Computed properties of Fr2ScInI6 (Fm-3m)

Fr2ScInI6 was derived from Fr2YInI6 (Fm-3m; itself a constructed crystal) by replacing Y by Sc.

Our DFT code relaxed the cell in r2SCAN, with our DFT code's soft PAW datasets, plane waves to 500 eV, Gaussian smearing of 0.02 eV. A copy was also relaxed with the hybrid HSE06 (VASP) and PBEsol (our DFT code).

Computing times, on virtual CPUs of a shared AMD EPYC server
Method | k-points | One run
r2SCAN (our DFT code) | 3×3×3 | 30 s on 1 CPU
PBEsol (our DFT code) | 3×3×3 | 27 s on 1 CPU
r2SCAN+D3(BJ)-ATM (our DFT code) | 3×3×3 | 21 s on 1 CPU
DD-RSH-CAM (our DFT code) | 2×2×2 | 48 s on 2 CPUs
HSE06 (VASP) | 2×2×2 | not given
One run is the wall time to compute the 10-atom cell from scratch, at fixed geometry with those k-points, plus any analysis of its bands, orbitals and charges, which differs between methods. One run of DD-RSH-CAM (our DFT code) leaves out the run for its permittivity. Semilocal runs correct the energies, forces and stresses of HSE06 (VASP) for a coarse k-mesh, and a single run's time leaves them out.

Spin-orbit coupling is left out of the properties listed below, though the crystal holds I. The formation energy's elemental references include the I2 molecule. The HSE06 k-mesh is coarse, which can put its gap about 0.05 eV off.

The crystal is cubic (Fm-3m). Its primitive cell in POSCAR format:
Fr2ScInI6
1.0
0 6.1971 6.1971
6.1971 0 6.1971
6.1971 6.1971 0
Sc In I Fr
1 1 6 2
Direct
0 0 0
0.5 0.5 0.5
0.7665 0.2335 0.2335
0.2335 0.7665 0.7665
0.2335 0.7665 0.2335
0.7665 0.2335 0.7665
0.2335 0.2335 0.7665
0.7665 0.7665 0.2335
0.25 0.25 0.25
0.75 0.75 0.75

Band gap (eV): r2SCAN gives 2.08, HSE06 gives 2.90, PBEsol gives 1.70
Formation energy (eV/atom): r2SCAN gives −1.541, HSE06 gives −1.420, PBEsol gives −1.376
Volume per atom (Å³): r2SCAN gives 47.60, HSE06 gives 48.44, PBEsol gives 45.06
Bulk modulus (GPa): PBEsol gives 15
Harmonic-mean hole mass (m_e): r2SCAN gives 0.53, PBEsol gives 0.49

In r2SCAN the gap is nearly direct; the valence edge is mainly I p and In s; the conduction edge is mainly Sc d. SOGGA11 in the program VASP disagrees on the volume per atom, giving 62.63 Å³.

At 0 K, r2SCAN finds a vibration that is very soft or unstable.